Relaxed point defects in YN3Li6 (C2/m)

Each is one defect in a periodic cell, named by the atoms that it adds and removes. Nearby atoms may have rearranged, and its site needn't be the most stable one. Unless it was free, the lattice is the bulk crystal's, which may come from another functional.

N in place of one Li atom (Li47N25Y8, charge +3, atomic moments summing to 0.8 μB), loosely relaxed in r2SCAN:
80
Lattice="7.8344 -5.3619 0.0978 6.3502 1.7873 7.5677 -1.4842 -7.1491 7.4699" pbc="T T T"
Y 6.216 -5.403 1.606
N 7.455 -3.593 1.991
N 7.462 -7.191 2.053
Li 3.742 -3.633 2.171
Li 8.924 -5.357 2.283
N 4.592 -5.382 3.165
Li 2.57 -1.817 3.174
N 4.549 -1.798 3.308
Li 5.966 -7.227 3.69
Li 5.945 -3.633 3.666
Li 8.192 -6.989 3.899
Li 8.194 -3.66 3.862
N 9.578 -5.361 4.276
Li 3.803 -3.559 4.309
Li 3.792 -0.016 4.294
Li 3.813 -7.125 4.389
N 1.835 -3.559 4.411
Li 5.417 -5.404 5.104
Li 5.487 -1.83 5.088
Li 5.259 -8.906 5.269
Li 2.511 -1.675 5.256
Li 2.629 -5.34 5.429
Li 10.386 -3.707 5.356
N 6.709 -7.063 5.54
N 6.695 -3.616 5.515
Y 7.955 -8.889 6.012
Y 7.998 -1.829 6.029
Y 8.049 -5.348 6.061
Li 5.383 -3.982 6.848
Li 5.229 -7.063 6.85
Li 2.815 -3.544 6.94
Li 5.347 -0.02 6.854
Li 5.421 -10.402 6.972
N 3.914 -8.99 6.972
Li 2.95 -7.148 7.043
N 10.832 -5.377 6.977
N 3.894 -5.288 7.024
Li 10.681 -1.789 7.033
N 3.596 -1.192 6.978
N 11.45 -4.213 7.1
Li 1.969 -8.95 8.027
Li 1.969 -5.337 8.026
N 1.024 -7.152 8.087
N 8.842 -8.867 8.15
Li 9.635 -7.007 8.158
Li 9.682 -3.708 8.17
N 8.87 -1.848 8.158
Li 7.566 -10.703 8.291
Li 7.422 -7.137 8.34
Li 7.563 -0.084 8.321
N 8.545 -5.347 8.369
Li 7.495 -3.522 8.419
Y 4.684 -8.912 9.146
Y 4.707 -1.805 9.071
Y 4.694 -5.349 9.192
N 5.979 -7.145 9.64
N 5.97 -3.53 9.64
Li 10.071 -8.88 9.745
Li 2.199 -7.144 9.692
Li 7.388 -8.91 9.862
Li 10.046 -5.353 9.856
Li 7.327 -5.377 10.028
Li 7.334 -1.786 9.998
Li 8.915 -10.701 10.755
Li 8.925 -7.129 10.844
N 10.949 -7.126 10.77
N 3.057 -5.376 10.797
Li 8.924 -3.576 10.858
Li 4.486 -7.16 11.207
Li 4.509 -3.441 11.215
Li 6.731 -7.193 11.462
Li 6.744 -3.603 11.479
Li 10.166 -8.968 11.87
N 8.19 -5.346 11.94
N 8.193 -8.956 11.954
Li 4.022 -5.331 12.565
N 5.235 -7.171 13.039
Li 8.979 -7.15 12.964
N 5.211 -3.594 13.068
Y 6.539 -5.371 13.545

N in place of one Li atom (Li47N25Y8, charge -1, atomic moments summing to 0.7 μB), loosely relaxed in r2SCAN:
80
Lattice="7.8344 -5.3619 0.0978 6.3502 1.7873 7.5677 -1.4842 -7.1491 7.4699" pbc="T T T"
Y 6.123 -5.392 1.812
N 7.461 -7.177 2.146
Li 3.722 -3.483 2.139
Li 8.897 -5.315 2.274
Li 2.536 -1.772 3.167
N 4.54 -1.778 3.244
N 4.551 -5.146 3.429
Li 8.145 -3.552 3.784
Li 5.841 -3.446 3.793
Li 6.054 -7.369 3.853
Li 8.282 -7.038 3.948
Li 3.908 -6.941 4.228
Li 3.845 -0.075 4.196
N 1.752 -3.482 4.304
Li 3.718 -3.481 4.275
N 9.627 -5.333 4.366
Li 2.734 -5.258 5.227
Li 5.345 -5.283 5.298
Li 2.629 -1.704 5.341
Li 5.302 -1.72 5.396
Li 5.221 -8.986 5.494
N 6.737 -7.071 5.649
Li 10.726 -3.784 5.606
N 6.711 -3.497 5.603
Y 7.97 -8.913 5.989
Y 8.02 -5.277 6.026
Y 8.033 -1.733 5.959
Li 5.15 -3.552 6.839
Li 2.937 -7.113 6.929
Li 5.211 -7.027 6.92
Li 5.18 0.086 6.921
Li 5.258 -10.92 7.023
N 3.85 -8.875 6.968
N 3.865 -5.311 6.974
Li 2.895 -3.562 7.007
N 3.847 -1.771 6.969
N 11.752 -3.633 7.252
Li 10.774 -5.364 7.357
Li 1.919 -8.932 7.864
Li 9.727 -7.15 7.931
N 0.971 -7.128 8.003
Li 1.91 -5.301 8.003
Li 7.478 -10.807 8.122
N 8.803 -8.881 8.078
Li 9.759 -3.54 8.107
Li 7.468 -7.08 8.179
N 8.806 -5.362 8.17
Li 7.441 -3.401 8.239
N 8.737 -1.763 8.189
Li 7.456 -0.018 8.251
Y 4.661 -8.906 9.053
Y 4.621 -5.297 9.142
Y 4.64 -1.758 9.118
N 5.971 -10.715 9.413
N 5.938 -7.087 9.421
Li 7.33 -8.987 9.537
Li 2.225 -7.144 9.584
N 5.977 -3.516 9.573
Li 7.309 -5.246 9.678
Li 9.624 -8.587 9.897
Li 7.329 -1.72 9.89
Li 9.493 -5.978 10.027
Li 9.028 -3.613 10.572
N 3.088 -5.498 10.792
Li 8.946 -10.737 10.949
N 10.966 -7.175 10.971
Li 7.036 -7.088 11.071
Li 4.587 -7.17 11.208
Li 6.931 -3.569 11.344
Li 4.69 -3.395 11.26
N 7.925 -8.933 11.383
N 8.2 -5.269 11.713
Li 10.48 -9.1 11.809
Li 9.269 -7.106 12.436
N 8.668 -9.161 12.53
Li 3.942 -5.427 12.744
N 5.201 -7.115 13.105
N 5.227 -3.626 13.112
Y 6.59 -5.393 13.402
Li 9.321 -8.924 14.372

N in place of one Li atom (Li47N25Y8, charge -3, atomic moments summing to 0.8 μB), loosely relaxed in r2SCAN:
80
Lattice="7.8344 -5.3619 0.0978 6.3502 1.7873 7.5677 -1.4842 -7.1491 7.4699" pbc="T T T"
Li 1.273 -1.799 0.892
Y 6.272 -5.413 1.569
N -0.303 -1.813 1.991
N 7.495 -3.574 2.063
Li 3.785 -3.621 2.212
Li 8.916 -5.331 2.475
N 4.552 -5.357 3.08
Li 2.57 -1.819 3.143
N 4.573 -1.862 3.176
Li 2.631 -5.342 3.527
Li 5.84 -7.203 3.638
Li 5.921 -3.673 3.609
Li 8.202 -7.243 3.904
Li 8.204 -3.345 3.926
Li 3.875 -0.106 4.266
N 9.702 -5.438 4.375
N 1.786 -3.508 4.382
Li 3.797 -3.474 4.375
Li 5.186 -5.474 5.141
Li 5.412 -1.839 5.113
Li 5.255 -8.936 5.236
Li 2.573 -1.765 5.317
N 6.567 -3.603 5.421
N 6.638 -7.145 5.456
Li 10.355 -3.762 5.642
Li 2.469 -5.179 5.654
Y 7.92 -5.346 5.836
Y 7.893 -8.914 6.03
Y 7.835 -1.936 6.315
Li 2.872 -7.113 6.744
Li 5.146 -3.658 6.696
Li 5.202 -0.005 6.696
Li 5.131 -10.689 6.818
Li 5.189 -7.118 6.794
N 3.855 -8.93 6.894
N 3.924 -1.806 6.879
N 3.981 -5.324 6.992
N 11.838 -3.623 7.022
Li 10.822 -5.376 7.084
Li 2.971 -3.575 7.058
Li 9.675 -7.155 7.827
N 8.957 -5.248 7.816
N 8.966 -9.072 7.972
Li 2.008 -8.961 8.014
N 0.932 -7.187 8.206
Li 2.068 -5.412 8.171
Li 9.901 -3.529 8.198
Li 7.641 -10.713 8.436
N 8.793 -1.778 8.372
Li 7.698 -3.81 8.568
Li 7.707 -6.46 8.75
Y 4.871 -1.829 9.005
Y 4.738 -8.932 9.059
Y 4.804 -5.356 9.107
Li 7.68 -8.512 9.345
Li 9.974 -8.455 9.615
N 6.004 -7.181 9.581
Li 9.907 -5.679 9.574
Li 2.278 -7.18 9.662
N 6.112 -3.59 9.665
Li 7.468 -1.883 9.935
N 8.709 -7.099 10.427
N 3.147 -5.521 10.641
N 11.196 -7.162 10.728
Li 7.376 -5.73 10.809
Li 9.034 -10.725 11.005
Li 4.666 -7.034 11.214
Li 4.374 -3.519 11.173
Li 6.989 -7.893 11.332
Li 9.633 -8.407 11.632
Li 9.763 -5.761 11.632
Li 6.718 -3.557 11.555
N 8.06 -9.278 12.444
N 8.083 -4.985 12.472
Li 3.618 -5.177 12.633
Li 8.518 -7.046 12.814
N 5.299 -7.263 13.036
N 12.941 -8.891 13.119
Y 6.304 -5.328 13.684
Li 9.234 -8.956 14.235

N in place of one Y atom (Li48N25Y7, charge +2), loosely relaxed in r2SCAN:
80
Lattice="7.8344 -5.3619 0.0978 6.3502 1.7873 7.5677 -1.4842 -7.1491 7.4699" pbc="T T T"
Y 6.282 -5.353 1.605
N 7.514 -7.153 2.143
Li 3.802 -3.62 2.135
N 7.507 -3.55 2.093
Li 8.993 -5.366 2.203
Li 2.642 -1.764 3.215
N 4.671 -5.311 3.277
N 4.628 -1.851 3.271
Li 5.89 -3.56 3.613
Li 6.034 -7.16 3.7
Li 8.32 -3.922 3.949
Li 8.39 -6.825 3.963
N 9.792 -5.348 4.121
Li 3.881 0.127 4.223
Li 3.641 -3.56 4.277
N 1.692 -3.415 4.535
Li 3.769 -7.358 4.561
Li 5.048 -5.341 5.221
Li 2.508 -5.355 5.272
Li 5.08 -1.588 5.27
Li 2.521 -1.615 5.378
N 7.262 -5.359 5.466
Li 10.341 -3.722 5.498
N 6.717 -10.612 5.617
N 6.883 -6.535 5.584
N 6.899 -4.185 5.604
N 6.709 -0.146 5.621
Y 7.881 -8.765 6.117
Y 7.905 -1.957 6.135
Li 2.818 -3.522 6.833
Li 5.228 -10.724 6.9
N 3.958 -8.873 6.861
Li 2.815 -7.145 6.862
Li 5.057 -7.085 6.88
N 3.91 -5.351 6.88
Li 5.024 -3.626 6.893
Li 5.187 0.004 6.861
N 3.935 -1.807 6.959
Li 10.751 -1.834 6.974
N 11.741 -3.614 7.059
Li 10.755 -5.368 7.227
Li 1.948 -8.938 7.954
N 1 -7.14 7.998
Li 1.935 -5.332 7.951
N 8.819 -8.893 8.142
Li 9.799 -7.112 8.168
Li 9.801 -3.609 8.179
N 8.844 -1.792 8.157
Li 7.523 -10.668 8.252
Li 7.516 -0.072 8.271
Li 7.601 -6.826 8.436
Li 7.601 -3.939 8.441
N 8.978 -5.368 8.779
Y 4.746 -8.919 9.069
Y 4.699 -5.376 9.109
Y 4.815 -1.821 9.122
Li 2.164 -7.096 9.617
N 6.013 -7.143 9.613
N 6.026 -3.633 9.61
Li 10.152 -8.911 9.683
Li 7.401 -8.923 9.838
Li 10.558 -5.35 9.86
Li 7.479 -1.795 9.891
Li 7.2 -5.372 10.21
Li 9.039 -6.712 10.485
Li 9.048 -4.061 10.541
N 3.053 -5.276 10.684
Li 8.89 -10.674 10.792
N 11.031 -7.107 10.886
Li 4.622 -7.21 11.224
Li 4.501 -3.598 11.217
Li 6.845 -7.379 11.506
Li 6.773 -3.364 11.499
Li 10.002 -8.958 11.803
N 8.049 -9.073 12.099
N 8.151 -5.393 12.05
Li 11.489 -7.443 12.83
Li 3.693 -5.303 12.766
Li 8.832 -7.234 12.878
Y 6.421 -5.386 13.491

N in place of one Y atom (Li48N25Y7, charge -2, atomic moments summing to 1.4 μB), loosely relaxed in r2SCAN:
80
Lattice="7.8344 -5.3619 0.0978 6.3502 1.7873 7.5677 -1.4842 -7.1491 7.4699" pbc="T T T"
Y 6.177 -5.229 1.63
N 7.408 -6.979 2.151
Li 3.67 -3.52 2.17
N 7.494 -3.501 2.154
Li 8.906 -5.376 2.296
N 4.528 -1.829 3.195
N 4.561 -5.345 3.268
Li 5.86 -7.104 3.543
Li 2.491 -1.894 3.456
Li 5.98 -3.391 3.753
Li 8.181 -6.749 4.071
Li 8.135 -4.019 4.129
N 9.718 -5.347 4.267
Li 3.821 0.012 4.301
Li 3.783 -3.648 4.365
Li 3.849 -6.932 4.549
N 1.828 -3.409 4.809
Li 5.289 -8.973 5.154
N 6.376 -7.164 5.346
Li 2.522 -5.282 5.338
Li 5.547 -5.213 5.314
Li 5.235 -1.748 5.361
Li 10.358 -3.663 5.48
Li 2.469 -1.572 5.536
N 6.674 -10.576 5.634
N 6.678 -3.545 5.595
Y 7.953 -1.762 5.987
Y 7.945 -8.837 6.282
N 6.927 -6.677 6.404
Li 7.934 -4.975 6.593
Li 5.155 -10.626 6.836
Li 4.99 -7.093 6.849
N 3.919 -8.86 6.94
Li 2.802 -7.088 6.946
N 3.875 -5.35 6.912
Li 5.214 -3.58 6.874
Li 2.906 -3.495 6.86
Li 5.17 0.073 6.878
N 11.715 -3.518 7.035
N 3.902 -1.688 7.046
Li 10.72 -1.743 6.998
Li 10.728 -5.298 7.239
Li 1.936 -8.885 7.988
N 0.978 -7.08 8.041
Li 1.974 -5.311 8.057
Li 9.782 -3.508 8.106
N 8.886 -1.743 8.069
N 8.829 -8.938 8.319
Li 9.798 -7.11 8.281
Li 7.545 -10.687 8.402
Li 7.493 -6.78 8.358
N 8.88 -5.214 8.511
Li 7.572 -3.397 8.499
Li 7.534 -0.246 8.519
Y 4.724 -8.877 9.116
Y 4.68 -5.347 9.092
Y 4.879 -1.768 9.122
Li 2.057 -7.209 9.732
N 5.986 -7.09 9.667
N 5.986 -3.64 9.655
Li 10.157 -8.882 9.813
Li 10.322 -5.4 9.792
Li 7.4 -8.888 9.963
Li 7.24 -5.258 10.095
Li 8.989 -3.955 10.525
N 11.005 -7.109 10.737
N 3.09 -5.308 10.744
Li 8.876 -10.657 10.825
Li 9.004 -6.969 10.8
Li 4.522 -7.06 11.211
Li 4.616 -3.666 11.225
Li 6.892 -2.86 11.284
Li 6.811 -7.137 11.476
Li 10.152 -8.96 11.918
N 8.206 -8.818 11.967
N 8.21 -5.362 12.031
Li 3.738 -5.356 12.792
Li 8.956 -7.101 12.947
N 5.167 -7.092 13.037
Y 6.45 -5.289 13.495

N in place of one Y atom (Li48N25Y7, charge +1, atomic moments summing to 0.7 μB), loosely relaxed in r2SCAN:
80
Lattice="7.8344 -5.3619 0.0978 6.3502 1.7873 7.5677 -1.4842 -7.1491 7.4699" pbc="T T T"
Y 6.265 -5.356 1.632
N 7.517 -7.143 2.144
Li 8.99 -5.37 2.149
Li 3.804 -3.634 2.138
N 7.513 -3.556 2.094
Li 2.624 -1.815 3.213
N 4.64 -5.329 3.296
N 4.633 -1.866 3.314
Li 5.93 -3.581 3.689
Li 6.058 -7.146 3.751
Li 8.345 -6.71 4.016
N 9.896 -5.344 4.044
Li 8.271 -4.044 4.006
Li 3.966 0.094 4.191
Li 3.671 -3.617 4.263
Li 3.773 -7.27 4.509
N 1.725 -3.43 4.515
Li 5.139 -9.186 5.293
Li 2.518 -5.351 5.277
N 7.26 -5.362 5.272
Li 5.111 -5.342 5.295
Li 2.595 -1.644 5.35
Li 5.104 -1.639 5.326
Li 10.433 -3.7 5.461
N 6.716 -10.597 5.624
N 6.72 -0.18 5.65
N 6.814 -6.535 5.661
N 6.824 -4.189 5.664
Y 7.887 -8.721 6.088
Y 7.915 -2.014 6.111
Li 2.85 -3.526 6.85
Li 5.227 -10.713 6.918
N 3.947 -8.888 6.895
Li 2.837 -7.144 6.892
Li 5.113 -7.04 6.882
N 3.857 -5.353 6.942
Li 5.11 -3.704 6.92
Li 5.174 0.012 6.865
N 3.916 -1.787 6.975
Li 10.745 -1.831 6.961
N 11.741 -3.614 7.07
Li 10.735 -5.364 7.239
Li 1.933 -8.942 7.932
Li 1.922 -5.331 7.892
N 0.984 -7.145 7.97
N 8.8 -8.887 8.139
Li 9.776 -7.111 8.149
Li 7.509 -10.647 8.218
Li 9.779 -3.606 8.178
N 8.839 -1.796 8.164
Li 7.493 -0.091 8.224
Li 7.558 -6.788 8.371
Li 7.552 -3.994 8.377
N 8.973 -5.369 8.772
Y 4.729 -8.927 9.086
Y 4.653 -5.393 9.139
Y 4.799 -1.823 9.12
Li 2.076 -7.072 9.62
N 6.007 -7.144 9.636
N 6.003 -3.649 9.611
Li 10.14 -8.918 9.652
Li 7.386 -8.905 9.799
Li 10.557 -5.344 9.853
Li 7.473 -1.789 9.881
Li 7.184 -5.38 10.203
Li 9.036 -6.7 10.462
Li 9.018 -4.047 10.504
N 3.03 -5.255 10.728
Li 8.848 -10.62 10.808
N 11.023 -7.104 10.898
Li 4.503 -3.571 11.228
Li 4.68 -7.275 11.257
Li 6.9 -7.383 11.52
Li 6.783 -3.37 11.499
Li 10.024 -8.894 11.771
N 8.139 -5.39 12.036
N 8.094 -9.045 12.12
Li 3.685 -5.274 12.771
Li 8.869 -7.2 12.878
Y 6.419 -5.387 13.483

Li in place of one N atom (Li49N23Y8, charge +4), loosely relaxed in r2SCAN:
80
Lattice="7.8344 -5.3619 0.0978 6.3502 1.7873 7.5677 -1.4842 -7.1491 7.4699" pbc="T T T"
Li 1.359 -1.446 0.999
Y 6.28 -5.262 1.551
N 7.533 -7.057 2.08
N 7.682 -3.588 2.188
Li 3.842 -3.487 2.277
Li 8.635 -5.29 2.957
N 4.606 -1.64 3.148
N 4.686 -5.289 3.19
Li 2.648 -1.833 3.471
Li 6.071 -6.843 3.716
Li 3.738 0.082 3.695
Li 6.089 -3.808 3.787
Li 8.23 -7.392 3.972
Li 8.193 -3.182 4.107
N 1.794 -3.553 4.388
Li 3.917 -6.91 4.476
Li 3.785 -3.841 4.46
N 9.8 -5.377 4.6
Li 5.393 -8.907 4.998
Li 5.177 -2.005 5.113
Li 2.466 -5.33 5.417
Li 5.392 -5.343 5.493
Li 2.486 -1.894 5.542
N 6.752 -7.129 5.552
Li 10.316 -3.562 5.559
N 6.772 -3.525 5.638
Li 3.68 -0.061 5.688
Y 7.956 -8.971 6.106
Y 8.058 -5.361 6.076
Y 7.874 -1.741 6.38
Li 5.294 -10.541 6.725
Li 5.233 -7.31 6.774
Li 2.968 -7.161 6.808
N 3.918 -5.343 6.87
Li 5.301 -3.472 6.932
N 4.078 -1.667 6.908
N 3.998 -8.979 6.964
N 11.788 -3.756 6.975
Li 3.016 -3.542 7.015
Li 10.825 -1.874 6.951
Li 5.219 0.019 7.201
Li 10.684 -5.417 7.544
N 1.062 -7.268 7.623
Li 2.064 -9.064 7.827
Li 1.967 -5.369 7.862
N 8.964 -8.952 8.125
Li 7.533 -11.208 8.205
Li 7.524 -7.009 8.349
N 8.844 -5.38 8.312
Li 9.817 -3.557 8.276
N 8.908 -1.861 8.281
Li 9.735 -7.19 8.428
Li 7.585 -3.731 8.421
Y 4.775 -5.382 8.979
Y 4.818 -8.988 9.118
Li 2.287 -7.299 9.184
Y 4.778 -1.765 9.174
Li 7.522 -9.171 9.358
N 6.003 -3.586 9.529
Li 10.233 -9.014 9.684
N 6.043 -7.159 9.656
Li 7.521 -1.743 9.748
Li 10.168 -5.272 9.913
Li 7.313 -5.335 10.039
N 3.096 -5.356 10.627
N 10.853 -7.201 10.695
Li 8.868 -10.699 10.825
Li 8.956 -6.804 10.762
Li 8.962 -3.541 10.769
Li 4.38 -7.097 10.952
Li 4.496 -3.729 11.108
Li 6.971 -7.81 11.166
Li 6.747 -3.321 11.35
Li 10.008 -8.775 11.777
N 8.303 -5.214 11.874
N 8.072 -8.902 12.328
Li 11.419 -10.49 12.799
N 5.267 -3.648 12.934
Li 9.027 -7.136 12.965
Y 6.542 -5.438 13.132

Li in place of one N atom (Li49N23Y8, charge -2, atomic moments summing to 1 μB), loosely relaxed in r2SCAN:
80
Lattice="7.8344 -5.3619 0.0978 6.3502 1.7873 7.5677 -1.4842 -7.1491 7.4699" pbc="T T T"
Y 6.255 -5.345 1.553
N 7.434 -7.164 2.188
N 7.448 -3.531 2.223
Li 3.735 -3.628 2.295
Li 8.662 -5.37 2.808
N 4.611 -5.363 3.189
Li 2.611 -1.651 3.173
N 4.595 -1.834 3.329
Li 2.583 -5.366 3.354
Li 6.011 -7.023 3.682
Li 5.968 -3.603 3.73
Li 8.202 -7.407 4.001
Li 8.201 -3.324 4.029
Li 3.845 -7.193 4.288
N 1.749 -3.593 4.33
Li 3.753 -3.529 4.442
N 9.696 -5.369 4.61
Li 3.841 -0.185 4.672
Li 5.398 -8.962 5.096
Li 5.41 -1.827 5.247
Li 5.252 -5.343 5.272
Li 2.482 -1.811 5.375
N 6.752 -7.222 5.522
Li 2.499 -5.482 5.513
Li 10.393 -3.587 5.457
N 6.767 -3.496 5.579
Y 7.939 -5.368 6.023
Y 7.97 -9.062 6.11
Y 7.991 -1.67 6.125
Li 5.241 -10.691 6.707
Li 5.331 -7.277 6.807
Li 5.158 0.031 6.766
N 4.017 -9.011 6.887
N 4.025 -5.272 6.861
Li 5.307 -3.553 6.883
Li 3.029 -3.52 6.933
N 3.877 -1.738 6.888
Li 3.144 -7.132 7.019
N 11.72 -3.593 6.994
Li 10.828 -1.833 7.047
Li 10.676 -5.362 7.052
Li 2.012 -9.116 8.025
Li 0.877 -7.14 7.989
Li 2.007 -5.169 7.992
N 8.796 -5.361 8.133
Li 9.779 -7.137 8.188
Li 9.809 -3.598 8.162
N 8.776 -8.852 8.269
Li 7.556 -7.149 8.314
Li 7.565 -3.585 8.279
N 8.843 -1.876 8.255
Li 7.345 -0.052 8.344
Li 7.4 -10.616 8.413
Y 4.718 -5.39 9.022
Y 4.685 -8.943 9.103
Y 4.682 -1.758 9.057
N 5.962 -3.56 9.415
N 5.987 -7.18 9.505
Li 7.436 -8.934 9.841
Li 10.026 -8.933 9.833
Li 7.395 -5.351 9.809
Li 9.944 -5.357 9.795
Li 7.485 -1.766 9.786
Li 2.483 -7.133 9.951
N 10.874 -7.179 10.711
N 3.126 -5.309 10.699
Li 8.972 -10.884 10.786
Li 8.909 -7.141 10.865
Li 4.338 -3.638 11.044
Li 4.453 -7.12 11.158
Li 6.608 -3.297 11.234
Li 6.707 -7.37 11.303
N 8.23 -5.375 11.646
N 8.105 -8.907 11.919
Li 10.09 -8.847 11.991
Li 3.731 -5.332 12.676
N 5.115 -3.521 12.789
N 5.102 -7.195 12.937
Y 6.406 -5.333 13.016
Li 8.853 -7.013 13.069

Li in place of one N atom (Li49N23Y8, charge -4), loosely relaxed in r2SCAN:
80
Lattice="7.8344 -5.3619 0.0978 6.3502 1.7873 7.5677 -1.4842 -7.1491 7.4699" pbc="T T T"
Y 6.235 -5.35 1.636
Li 8.952 -5.431 1.998
Li 3.673 -3.718 2.14
N 4.492 -1.921 3.116
N 4.537 -5.452 3.167
Li 2.526 -2.07 3.312
Li 5.805 -7.268 3.613
Li 5.838 -3.381 3.582
Li 7.951 -6.915 3.819
Li 7.968 -3.851 3.8
Li 4.103 -0.101 4.039
N 1.861 -3.814 4.222
Li 3.813 -3.833 4.296
Li 3.79 -7.173 4.411
Li 9.591 -5.348 4.719
Li 5.486 -5.377 4.918
Li 5.427 -8.891 5.299
Li 5.369 -1.826 5.321
N 6.522 -7.145 5.403
Li 2.527 -5.407 5.397
N 6.513 -3.606 5.386
Li 2.891 -1.946 5.464
N 6.763 -10.57 5.63
Li 10.606 -3.393 5.626
N 6.78 -0.122 5.667
Y 8.104 -8.708 5.936
Y 8.092 -2.032 5.918
Y 7.629 -5.374 6.422
Li 5.052 -7.034 6.672
Li 5.072 -3.684 6.692
Li 5.257 -10.654 6.93
N 3.876 -8.875 6.912
Li 10.875 -5.361 6.948
Li 5.253 -0.112 6.923
Li 2.825 -7.145 6.994
N 3.772 -5.379 6.964
N 4.01 -1.946 7.025
Li 2.909 -3.601 7.148
N 11.828 -3.432 7.133
Li 10.812 -1.723 7.208
N 1.012 -7.156 7.935
Li 9.725 -7.037 7.942
Li 1.914 -5.357 8.025
Li 9.737 -3.686 7.977
Li 1.873 -8.952 8.072
N 8.792 -1.84 8.117
Li 7.454 -0.247 8.08
Li 7.487 -10.49 8.232
N 8.809 -8.896 8.163
Li 7.538 -7.191 8.546
N 8.704 -5.377 8.495
Li 7.558 -3.573 8.526
Y 4.829 -5.362 9.039
Y 4.678 -8.794 9.05
Y 4.739 -1.88 9.118
N 5.898 -10.592 9.408
N 5.996 -0.076 9.386
Li 2.004 -7.126 9.61
Li 10.211 -5.375 9.722
N 6.035 -3.607 9.73
Li 10.071 -8.816 9.767
N 6.04 -7.143 9.794
Li 7.357 -1.8 9.933
Li 7.302 -8.95 10.029
Li 7.337 -5.375 10.033
Li 8.96 -7.004 10.74
N 3.223 -5.324 10.707
N 10.929 -7.088 10.818
Li 8.917 -3.778 10.752
Li 9.029 -10.46 10.948
Li 4.749 -6.966 11.286
Li 4.553 -3.692 11.253
Li 6.812 -3.511 11.519
Li 6.918 -7.177 11.56
N 8.278 -8.717 11.859
Li 10.219 -8.608 11.973
N 8.128 -5.373 12.028
Li 3.633 -5.412 12.837
Li 8.875 -7.08 12.993
Y 6.411 -5.325 13.524

Li in place of one N atom (Li49N23Y8, charge +3, atomic moments summing to 0.5 μB), loosely relaxed in r2SCAN:
80
Lattice="7.8344 -5.3619 0.0978 6.3502 1.7873 7.5677 -1.4842 -7.1491 7.4699" pbc="T T T"
Li 1.353 -1.478 0.957
Y 6.275 -5.298 1.544
N 7.542 -7.07 2.091
N 7.645 -3.595 2.169
Li 3.826 -3.485 2.259
Li 8.65 -5.312 2.911
N 4.663 -5.308 3.182
N 4.607 -1.665 3.166
Li 2.641 -1.818 3.444
Li 6.06 -6.864 3.718
Li 3.793 0.083 3.734
Li 6.064 -3.793 3.761
Li 8.226 -7.414 3.967
Li 8.193 -3.188 4.043
Li 3.794 -3.819 4.439
N 1.792 -3.572 4.395
Li 3.907 -6.948 4.478
N 9.809 -5.381 4.567
Li 5.404 -8.925 5.014
Li 5.193 -1.967 5.126
Li 2.491 -5.342 5.417
Li 5.395 -5.341 5.49
Li 10.35 -3.548 5.514
Li 2.498 -1.917 5.516
N 6.762 -7.129 5.556
N 6.761 -3.535 5.61
Li 3.602 -0.073 5.731
Y 8.069 -5.355 6.05
Y 7.956 -8.968 6.125
Y 7.927 -1.763 6.299
Li 5.289 -10.554 6.741
Li 5.245 -7.308 6.789
Li 2.975 -7.159 6.843
N 3.926 -5.345 6.872
Li 5.286 -3.467 6.914
N 4.002 -1.685 6.937
N 3.988 -8.979 6.958
N 11.77 -3.746 6.977
Li 3.005 -3.551 7.022
Li 10.836 -1.869 6.981
Li 5.273 -0.012 7.098
Li 10.692 -5.393 7.604
N 1.079 -7.211 7.707
Li 2.057 -9.034 7.844
Li 1.987 -5.364 7.9
N 8.933 -8.965 8.151
Li 7.572 -11.113 8.274
Li 9.748 -7.195 8.34
Li 7.52 -6.989 8.331
N 8.828 -5.37 8.273
Li 9.792 -3.538 8.257
N 8.904 -1.817 8.256
Li 7.559 -3.733 8.387
Y 4.778 -5.395 8.983
Y 4.798 -8.976 9.118
Y 4.765 -1.754 9.167
Li 2.277 -7.274 9.251
Li 7.499 -9.075 9.451
N 6.002 -3.584 9.53
N 6.045 -7.177 9.61
Li 10.217 -8.997 9.693
Li 7.51 -1.747 9.712
Li 10.096 -5.299 9.934
Li 7.332 -5.344 10.037
N 3.109 -5.352 10.615
N 10.878 -7.208 10.717
Li 8.891 -10.689 10.804
Li 8.961 -6.922 10.774
Li 8.944 -3.549 10.785
Li 4.456 -7.098 11.03
Li 4.497 -3.73 11.106
Li 6.919 -7.651 11.23
Li 6.727 -3.323 11.355
Li 10.061 -8.819 11.794
N 8.294 -5.276 11.873
N 8.095 -8.923 12.209
Li 3.626 -5.172 12.722
Li 9.042 -7.147 12.943
N 5.249 -3.619 12.939
Y 6.549 -5.405 13.231
